Relaxed structures: amorphous Ge47Te29Se15S9

A learned potential made each cell by melting and quenching, and DFT then relaxed it at 0 K.

A cell of the glass, with its volume free (47 Ge, 9 S, 15 Se and 29 Te atoms), relaxed in r2SCAN+rVV10:
100
Lattice="14.1608 0 0 0 14.1608 0 0 0 14.1608" pbc="T T T"
Ge 5.999 9.965 0.054
Ge 5.459 6.441 0.244
Ge 5.45 2.502 0.507
Te 9.741 5.217 0.618
Se 10.728 9.312 0.577
S 2.455 11.3 0.796
Te 3.079 7.519 0.873
Se 8.839 12.678 0.888
Te 1.448 1.032 1.395
Te 7.831 2.289 1.659
Ge 9.875 7.527 1.807
Ge 0.545 10.4 1.811
Ge 14.133 12.972 1.775
Te 13.711 4.415 1.959
Te 4.88 13.204 1.962
Te 3.742 3.603 2.101
Ge 13.376 7.094 2.095
Ge 7.349 13.949 2.305
Se 6.429 10.001 2.447
Te 10.949 1.405 2.69
Te 6.104 5.857 2.699
Ge 7.686 7.946 2.826
Ge 11.107 4.399 2.91
Se 11.425 7.199 3.618
Ge 4.051 7.98 3.606
Ge 2.457 0.905 3.876
Ge 13.387 13.972 3.946
Ge 4.875 1.751 3.951
Ge 0.808 7.417 4.051
S 2.678 6.198 4.242
Te 1.724 9.856 4.265
Ge 8.279 11.273 4.5
S 7.828 13.577 4.471
Se 11.933 12.17 4.626
Te 8.375 3.9 4.694
Se 1.311 2.97 4.903
S 1.35 13.385 4.872
S 8.112 7.93 5.029
Ge 10.292 2.154 5.163
Ge 13.533 1.719 5.678
S 12.074 3.448 5.768
Ge 5.898 8.008 5.804
Te 5.058 3.918 5.881
Se 13.728 6.459 5.856
Te 5.982 10.702 6.235
Te 4.439 0.026 6.625
Ge 11.298 12.769 6.787
Ge 2.674 3.72 6.883
Se 9.799 10.86 6.899
Ge 8.449 5.39 6.994
Se 10.65 6.444 7.204
Ge 6.402 1.851 7.314
Ge 1.392 5.888 7.265
Te 9.945 0.76 7.361
S 14.078 1.235 7.828
Te 2.586 8.145 7.81
Ge 7.727 10.823 8.238
Ge 13.377 13.284 8.222
Te 1.584 11.917 8.34
Ge 3.322 1.676 8.364
Te 6.74 7.03 8.352
S 8.581 3.729 8.622
Ge 11.188 4.297 8.769
Se 7.312 13.13 8.975
Te 12.891 8.865 9.104
Te 14.126 4.769 9.196
Ge 10.442 7.858 9.214
Se 5.333 2.247 9.54
Ge 2.886 13.824 9.831
Ge 8.129 8.915 9.941
Se 3.701 5.411 9.997
Ge 9.896 13.103 10.074
Ge 7.881 5.193 10.337
Ge 2.291 7.334 10.308
Ge 5.251 12.877 10.304
Te 5.221 10.269 10.418
Ge 12.004 1.899 10.5
Se 12.682 13.592 10.478
Ge 2.111 3.673 10.744
Ge 1.046 11.097 10.897
Te 10.525 5.89 11.051
Ge 14.102 6.872 11.167
Ge 2.907 9.495 11.407
Ge 12.807 10.411 11.415
Te 9.6 1.135 11.653
Te 9.432 11.003 11.761
Te 2.044 13.18 12.228
Se 6.241 13.747 12.395
Te 13.423 1.998 12.848
Te 5.668 4.376 12.832
Te 1.45 5.108 12.919
Se 14.144 9.024 13.059
Ge 7.458 11.811 13.31
Ge 12.946 4.612 13.507
S 6.834 7.978 13.479
Ge 3.541 9.755 13.794
Ge 4.189 0.404 13.912
Ge 12.284 7.598 13.867
Ge 11.221 0.845 13.968
Te 12.354 12.576 14.083

A cell of the glass, with its volume free (47 Ge, 9 S, 15 Se and 29 Te atoms), relaxed in r2SCAN+rVV10:
100
Lattice="14.226 0 0 0 14.226 0 0 0 14.226" pbc="T T T"
Ge 13.597 6.178 0.016
Te 10.582 12.037 0.234
Ge 6.947 1.985 0.373
S 8.062 5.769 0.411
Te 13.358 3.642 0.517
Ge 7.388 11.749 0.531
Se 3.589 2.218 0.558
Ge 12.922 13.162 0.647
Ge 0.315 11.264 0.813
Te 11.441 7.333 0.969
Ge 1.29 7.411 0.997
Ge 1.664 0.616 1.065
S 5.078 10.932 1.395
Se 6.485 0.114 1.862
Ge 8.502 7.341 2.13
Te 2.942 5.856 2.193
Te 6.28 3.809 2.266
Se 6.044 7.76 2.395
Ge 0.611 9.367 2.429
S 8.336 10.848 2.525
Ge 10.101 0.7 2.644
Te 12.813 0.545 2.672
Ge 6.342 10.038 3.027
Se 12.598 9.644 3.095
Se 2.594 13.705 3.095
Se 10.446 3.079 3.407
Ge 5.464 1.585 3.512
Ge 1.433 3.594 3.726
Ge 8.29 3.685 4.027
Ge 3.028 1.548 4.166
Te 13.465 6.017 4.378
Te 2.214 9.078 4.513
Se 8.222 5.993 4.607
Ge 11.688 8.03 4.777
Se 10.439 11.181 4.984
Ge 9.145 0.113 5.108
Te 0.089 12.657 5.322
Ge 6.313 10.584 5.426
Te 7.102 1.94 5.688
Te 13.99 2.274 5.685
Te 2.834 4.887 5.696
Ge 8.325 12.025 5.745
Ge 12.272 4.285 6.238
Ge 1.044 6.821 6.306
Ge 0.706 10.347 6.294
Se 4.823 12.185 6.272
Ge 10.002 6.227 6.443
Te 3.453 1.214 6.73
Te 6.14 8.327 6.815
Se 12.892 8.981 6.864
Te 10.763 0.623 7.165
Ge 11.356 10.859 7.161
Ge 12.596 13.012 7.3
Ge 1.63 3.129 7.456
Te 9.208 3.949 7.74
Ge 8.555 7.956 7.852
Se 13.583 5.527 8.127
S 8.334 12.012 8.086
Ge 1.723 13.27 8.235
Ge 5.87 11.806 8.534
Se 5.001 3.988 8.744
Ge 9.572 10.148 8.75
Te 1.581 10.397 8.716
S 13.778 13.883 8.978
Te 5.78 0.189 9.305
Ge 4.552 9.281 9.265
Ge 7.257 4.466 9.39
Te 2.584 7.242 9.447
Ge 7.724 6.822 9.895
Ge 8.411 0.36 10.045
Ge 13.808 4.63 10.37
Ge 3.691 5.069 10.488
Te 11.339 11.042 10.52
Se 2.422 14.106 10.631
Te 11.741 3.111 10.812
S 6.067 8.027 10.844
Te 1.749 3.303 10.985
Te 9.955 7.025 11.18
Ge 7.319 10.122 11.204
Te 7.987 2.941 11.371
Te 13.504 6.923 11.695
Ge 1.398 8.808 11.673
Ge 4.666 13.751 11.718
Te 4.751 10.907 11.812
Ge 0.753 12.535 11.763
S 8.089 13.093 11.807
Ge 10.4 13.342 11.991
Ge 5.448 2.355 12.508
Te 4.98 5.082 12.847
Se 13.497 0.063 12.871
Ge 11.304 9.718 13.074
Ge 11.156 3.633 13.305
S 13.687 9.995 13.348
S 2.581 7.941 13.475
Ge 10.017 5.86 13.567
Se 7.917 9.512 13.577
Ge 2.555 4.365 14.035
Te 2.417 12.432 13.995
Te 9.655 1.593 14.115
Ge 5.433 8.972 14.14

A cell of the glass, with its volume free (47 Ge, 9 S, 15 Se and 29 Te atoms), relaxed in r2SCAN+rVV10:
100
Lattice="14.1865 0 0 0 14.1865 0 0 0 14.1865" pbc="T T T"
Se 12.014 0.582 0.003
Ge 3.142 3.613 0.005
Se 2.815 7.115 0.212
Ge 6.352 11.115 0.656
Ge 5.732 13.572 0.908
Ge 1.749 0.172 1.053
Se 5.347 2.99 1.058
Se 12.995 7.945 1.061
Ge 9.472 5.476 1.436
Se 4.248 10.152 1.417
S 6.426 7.096 1.537
Ge 11.878 10.104 1.537
Te 11.981 4.375 1.649
Te 13.805 12.011 1.992
Ge 4.264 7.68 2.108
Te 8.461 10.406 2.112
Se 3.761 13.484 2.204
Ge 11.513 13.471 2.206
Te 7.546 0.398 2.492
Te 1.661 2.526 2.493
Se 8.206 3.966 2.861
Ge 10.618 2.472 3.129
Ge 4.175 2.666 3.056
Ge 13.914 7.575 3.211
Ge 7.591 8.024 3.221
S 1.285 5.952 3.278
S 9.632 7.029 3.328
Se 1.427 9.356 3.268
S 12.663 0.923 3.463
Ge 7.787 12.411 3.854
Ge 2.884 7.321 4.333
Te 4.67 4.903 4.363
S 5.84 11.51 4.54
Ge 5.109 1.199 4.828
Ge 8.789 5.196 5.033
Te 1.405 13.128 4.955
Ge 0.812 10.584 5.226
Te 11.356 4.007 5.303
Ge 12.643 7.745 5.399
Te 12.417 10.374 5.448
Ge 12.83 13.797 5.414
Te 9.71 12.945 5.483
Te 6.622 8.003 5.585
Ge 5.15 13.165 5.952
Te 7.156 2.343 6.107
Ge 0.54 4.729 6.261
Te 3.044 1.762 6.435
Ge 3.097 4.393 6.419
Ge 10.468 6.908 6.558
Ge 7.768 10.219 6.846
S 13.293 1.23 6.982
Te 2.593 9.835 7.004
Ge 2.995 12.432 6.957
Te 0.376 7.271 7.114
Ge 11.119 1.987 7.234
Ge 8.403 0.159 7.535
S 6.393 13.15 7.779
Te 10.307 9.288 7.927
Te 5.095 5.055 8.167
Ge 5.53 2.246 8.319
Ge 0.272 4.346 8.792
Ge 11.185 6.079 8.895
Se 6.537 9.452 8.937
Ge 13.711 12.641 8.883
Te 11.96 3.536 9.389
Te 2.232 13.253 9.36
Te 8.599 5.729 9.621
Ge 8.51 8.364 9.636
Te 9.468 12.325 9.704
Te 7.927 2.226 9.809
Se 13.949 10.198 9.818
Te 2.058 2.71 9.876
Ge 10.822 0.449 10.234
Ge 2.237 10.491 10.176
Ge 3.571 4.807 10.272
Te 2.363 7.142 10.486
Ge 0.069 5.87 10.785
Ge 12.216 7.345 10.888
Se 13.162 14.007 10.86
Se 5.482 13.178 11.122
Ge 7.658 12.269 11.542
Se 5.105 8.854 11.843
Ge 6.748 2.491 12.098
Ge 13.732 9.241 12.165
Te 5.273 4.716 12.318
Te 9.069 8.742 12.289
S 11.227 6.068 12.634
Ge 6.901 10.18 12.602
Ge 10.075 0.523 12.687
Ge 8.879 5.89 12.705
Se 1.934 10.926 12.778
Ge 5.395 0.551 12.921
Te 2.876 1.143 12.867
Se 0.284 4.754 12.885
Ge 12.154 3.852 13.014
Te 11.823 10.944 13.046
Ge 13.683 12.91 13.396
S 8.598 13.097 13.43
Ge 3.426 9.217 13.495
Te 8.876 2.735 13.611

A cell of the glass, with its volume free (47 Ge, 9 S, 15 Se and 29 Te atoms), relaxed in r2SCAN+rVV10:
100
Lattice="14.2536 0 0 0 14.2536 0 0 0 14.2536" pbc="T T T"
Se 1.357 5.384 0.094
Te 6.853 7.803 0.601
Ge 6.532 0.457 0.722
Ge 7.09 2.916 0.773
Ge 13.005 11.648 1.12
Ge 6.698 10.335 1.216
Ge 3.273 4.653 1.316
Se 0.714 1.786 1.45
Ge 2.458 8.478 1.369
S 11.056 10.701 1.697
Te 8.776 13.774 1.801
Se 13.146 7.552 1.908
Te 4.082 10.755 1.893
Te 4.544 0.553 2.382
Te 11.806 3.705 2.666
Te 4.267 6.748 2.713
Ge 2.075 3.089 2.831
S 7.313 3.393 2.926
Ge 8.244 11.482 3.113
Ge 11.56 6.258 3.194
Te 14.163 11.882 3.412
Te 9.502 7.837 3.643
Ge 11.893 9.575 3.602
Ge 12.477 14.053 3.762
Te 0.709 5.076 3.942
Ge 6.066 1.876 4.1
Ge 2.573 6.68 4.788
Se 6.581 12.468 4.803
S 14.204 0.809 5.014
Se 1.534 8.834 5.025
Ge 2.706 2.333 5.087
Ge 7.858 0.497 5.343
Se 4.724 3.524 5.278
Ge 10.238 11.024 5.303
Ge 12.133 3.681 5.352
Se 9.718 3.419 5.54
Te 12.444 6.361 5.7
Se 3.305 0.125 5.808
Te 11.029 13.393 6.035
S 7.027 9.049 6.171
Ge 1.1 13.137 6.162
Ge 7.944 11.087 6.305
Ge 9.89 7.201 6.381
S 3.914 6.198 6.518
Ge 13.489 2.021 6.889
S 1.452 3.033 6.921
Ge 2.333 9.411 7.209
Te 3.788 11.538 7.231
Te 7.1 5.463 7.419
Te 11.268 9.425 7.376
Te 6.486 0.869 7.672
Ge 9.171 3.862 7.802
Ge 2.682 1.245 8.185
Ge 3.385 7.487 8.264
Ge 7.744 8.637 8.412
Se 0.714 13.933 8.559
S 10.742 5.063 8.801
Te 0.455 10.263 8.871
Te 7.792 11.537 8.92
Ge 8.427 1.847 9.028
Te 13.981 5.802 9.032
Ge 10.496 12.352 8.995
Ge 5.4 8.359 9.417
Se 4.076 3.614 9.605
Ge 2.404 12.183 9.579
Ge 6.047 4.86 9.695
Ge 2.043 6.476 10.043
Ge 11.16 8.886 10.1
Ge 10.02 0.348 10.251
S 4.651 10.17 10.607
Ge 13.164 7.532 10.829
Ge 1.153 8.673 10.894
Te 7.714 3.368 11.073
Ge 10.221 4.727 11.127
Te 8.986 7.759 11.117
Te 4.797 0.2 11.202
Te 11.742 2.181 11.151
Se 5.683 6.696 11.169
Te 11.402 11.182 11.268
Ge 3.035 4.716 11.629
Te 1.376 2.486 11.659
Ge 3.074 9.786 12.195
Ge 0.351 12.515 12.261
Se 8.819 0.249 12.428
S 12.759 6.345 12.689
Se 7.204 11.263 13.137
Ge 5.642 13.117 13.229
Ge 3.269 1.325 13.261
Se 3.571 7.89 13.506
Ge 9.587 12.377 13.641
Ge 10.58 1.774 13.658
Te 5.08 4.107 13.732
Te 0.159 10.124 13.725
Ge 3.65 11.745 13.742
Te 12.657 13.738 13.838
Te 9.439 8.396 13.902
Ge 14.142 3.405 13.97
Ge 12.207 8.212 13.959
Se 1.914 13.318 14.078
Te 9.22 4.164 14.172

A cell of the glass, with its volume free (47 Ge, 9 S, 15 Se and 29 Te atoms), relaxed in r2SCAN+rVV10:
100
Lattice="14.0744 0 0 0 14.0744 0 0 0 14.0744" pbc="T T T"
Ge 10.307 3.844 0.1
Ge 0.797 11.765 0.107
Se 13.253 8.601 0.27
Te 9.672 8.991 0.493
Ge 9.385 13.322 0.581
Se 3.186 12.163 0.701
Ge 8.981 1.758 0.789
S 2.044 6.788 0.934
Se 2.648 1.904 1.011
Te 5.414 8.491 1.045
Ge 1.577 9.193 1.08
Ge 13.686 6.249 1.355
Te 12.718 1.097 1.63
Ge 4.652 3.683 1.662
Ge 7.48 10.22 1.68
Ge 11.357 10.759 1.815
Te 11.12 5.271 2.097
Ge 2.927 5.429 2.532
Te 5.899 13.637 2.548
Se 6.964 5.344 2.628
Te 13.801 12.791 2.631
Se 9.696 12.407 2.745
Ge 3.612 0.743 2.861
Te 0.692 4 3.127
S 0.906 9.564 3.266
Ge 5.694 7.323 3.352
Te 8.744 1.811 3.521
Ge 9.339 7.53 3.546
Ge 13.462 7.889 3.529
Ge 5.492 11.154 3.522
Ge 11.524 2.049 3.834
Ge 1.916 13.543 4.102
Te 4.365 2.76 4.328
Te 11.297 9.36 4.256
Se 3.639 6.782 4.4
Ge 8.084 4.251 4.478
Ge 12.449 4.349 4.812
Te 7.117 8.524 5.148
Se 11.84 0.061 5.168
Te 3.248 11.593 5.241
Ge 1.9 3.328 5.507
Te 10.037 5.753 5.596
Ge 6.857 11.82 5.702
Se 1.251 0.926 5.825
Te 0.008 6.778 5.874
S 6.71 4.134 6.239
Se 9.323 12.133 6.268
Se 6.336 0.177 6.366
Te 13.629 11.608 6.684
Se 12.98 3.314 7.039
Ge 11.717 1.32 7.145
Ge 7.534 6.116 7.102
S 9.51 1.934 7.301
Ge 12.052 7.719 7.372
Ge 8.447 14.037 7.518
S 5.742 10.967 7.598
Ge 4.359 12.907 7.604
Ge 3.214 3.03 7.89
Te 3.296 5.744 8.073
Ge 13.525 9.58 8.334
Ge 0.544 13.52 8.294
Te 8.844 9.132 8.422
Te 2.064 9.229 8.593
Ge 10.402 11.467 8.658
Ge 5.691 6.166 8.948
Se 12.309 0.173 9.135
Te 8.925 5.06 9.344
Te 12.799 5.996 9.308
Se 5.174 2.175 9.454
Se 1.36 2.939 9.653
Ge 6.821 10.657 9.765
Te 8.473 13.074 9.905
Ge 10.828 3.101 10.048
Ge 5.449 8.347 10.15
Ge 9.239 7.433 10.448
Ge 5.769 4.252 10.543
Ge 1.709 5.303 10.533
Ge 1.612 12.173 10.459
Te 4.311 12.575 10.706
Te 12.644 10.381 10.761
Ge 1.84 8.299 11.021
Ge 3.21 1.963 11.142
S 9.191 2.037 11.384
Ge 11.452 6.671 11.538
S 3.877 7.714 11.796
Se 7.305 7.994 11.801
Ge 7.583 3.473 12.008
Ge 13.422 8.101 11.953
S 1.821 10.432 12.101
Ge 11.753 4.234 12.176
Te 3.779 4.368 12.331
Ge 9.479 10.804 12.43
Te 0.781 13.962 12.435
Ge 4.103 10.691 12.821
Te 0.093 4.646 13.001
Ge 3.397 0.206 13.237
S 10.928 12.515 13.265
Te 8.423 5.461 13.441
Te 7.245 11.986 13.626
Te 6.575 1.806 13.805

A cell of the glass, with its volume free (47 Ge, 9 S, 15 Se and 29 Te atoms), relaxed in r2SCAN+rVV10:
100
Lattice="14.2415 0 0 0 14.2415 0 0 0 14.2415" pbc="T T T"
Se 13.591 13.38 0.139
Ge 12.819 10.941 0.228
Se 3.355 13.405 0.377
Ge 10.826 3.581 0.529
Ge 5.741 6.189 0.536
Ge 3.344 1.45 1.047
Te 2.345 8.638 0.984
Ge 4.832 10.399 1.142
Ge 1.248 13.384 1.537
Te 9.284 5.614 1.716
Te 7.148 12.01 1.979
Se 12.802 3.639 2.122
Te 5.644 2.032 2.215
Te 13.243 7.825 2.153
Te 9.478 1.549 2.288
Ge 8.437 9.553 2.288
Te 5.943 8.276 2.455
Se 1.539 1.29 2.599
Ge 5.377 4.668 2.617
Se 1.064 11.471 2.898
Te 11.046 11.497 3.09
Ge 3.459 11.074 3.25
Te 2.887 4.863 3.383
Ge 11.737 5.565 3.435
Ge 8.824 3.778 3.533
Ge 11.708 2.109 3.905
Ge 11.913 9.205 3.887
Ge 0.553 7.604 4.462
Ge 6.856 4.766 4.646
S 10.208 7.89 4.698
Te 4.185 13.154 4.731
S 10.491 3.893 5.041
S 13.709 5.548 5.253
Te 3.224 9.341 5.266
Te 13.753 14.065 5.348
Te 9.654 13.932 5.628
Ge 7.022 7.202 5.652
Se 13.406 9.343 5.719
Ge 11.651 12.136 5.666
Ge 3.508 4.374 5.899
Te 5.73 2.846 6.112
Te 7.292 10.532 6.107
Ge 4.802 11.154 6.292
Ge 1.502 12.646 6.712
Ge 10.822 7.73 6.861
Te 4.767 6.495 7.105
Ge 12.795 6.144 7.232
Te 2.586 0.852 7.384
Ge 1.597 4.478 7.628
Te 8.805 6.168 7.579
Ge 13.045 0.406 7.846
Ge 10.483 0.371 7.94
Se 12.261 3.927 8.069
Te 10.435 10.001 8.18
Te 9.031 2.509 8.342
Ge 0.208 2.43 8.44
Ge 6.015 4.374 8.448
Te 0.632 7.253 8.414
S 6.503 0.062 8.562
Se 4.087 11.491 8.598
Se 13.956 12.573 8.717
Ge 7.691 10.881 8.788
Ge 4.34 13.884 8.881
S 6.628 8.727 9.449
Te 3.457 4.149 9.596
Se 10.002 13.049 9.655
Ge 8.84 7.739 9.843
Ge 12.765 9.317 9.984
Ge 7.141 1.695 10.139
Ge 10.676 3.975 10.317
Ge 1.875 9.572 10.309
Se 0.266 2.239 10.876
S 11.471 7.496 10.872
Ge 0.925 6.141 11.028
Ge 2.611 2.148 11.124
Se 3.62 14.238 11.117
Ge 9.259 0.511 11.236
Te 3.739 7.652 11.165
Ge 12.623 5.44 11.306
Ge 0.047 12.985 11.394
Se 11.214 1.929 11.541
Te 8.375 5.479 11.483
Ge 6.064 8.951 11.688
S 0.3 8.418 11.814
Te 12.114 11.297 11.849
Te 6.196 11.594 11.765
Se 2.084 11.38 12.061
Te 5.578 3.951 12.777
Ge 7.368 7.264 13.112
Ge 11.833 7.999 13.234
S 6.143 0.447 13.336
Ge 3.226 3.03 13.359
Se 9.591 13.567 13.364
S 12.237 5.732 13.548
Ge 0.772 9.963 13.549
Ge 3.522 6.847 13.741
Ge 7.37 12.867 13.745
Te 1.623 5.026 13.911
Te 9.162 9.008 13.858
Ge 7.307 2.267 14.212
